Relaxed surfaces of Mo3Ta3N4 (Amm2)

Miller indices refer to the conventional cell with roughly a = 4.3 Å, b = 4.3 Å, c = 12.6 Å. A slab's termination, or an adsorbate's site, needn't be the most stable one. Unless it was free, the lattice is the bulk crystal's, which may come from another functional.

A (001) slab (9 Mo, 12 N and 9 Ta atoms), relaxed in PBEsol with the first 14 atoms held:
30
Lattice="4.2663 0 0 0 4.265 0 0 0 31.8216" pbc="T T F"
N 0 0 11.822
N 2.133 2.133 11.852
N 2.133 0 13.71
N 0 2.133 13.724
Ta 0 0 14.035
Mo 2.133 2.133 14.075
Mo 2.133 0 15.878
Mo 0 2.133 15.88
Ta 0 0 17.749
Ta 2.133 2.133 17.772
N 2.133 0 18.082
N 0 2.133 18.112
N 0 0 19.97
N 2.133 2.133 19.984
N 0 0 7.44
N 2.133 2.133 7.445
Ta 2.133 0 7.767
Mo 0 2.133 7.77
Mo 0 0 9.607
Mo 2.133 2.133 9.606
Ta 2.133 0 11.48
Ta 0 2.133 11.513
Ta 2.133 0 20.301
Mo 0 2.133 20.331
Mo 0 0 22.145
Mo 2.133 2.133 22.148
Ta 2.133 0 24
Ta 0 2.133 24.044
N 0 0 24.387
N 2.133 2.133 24.391
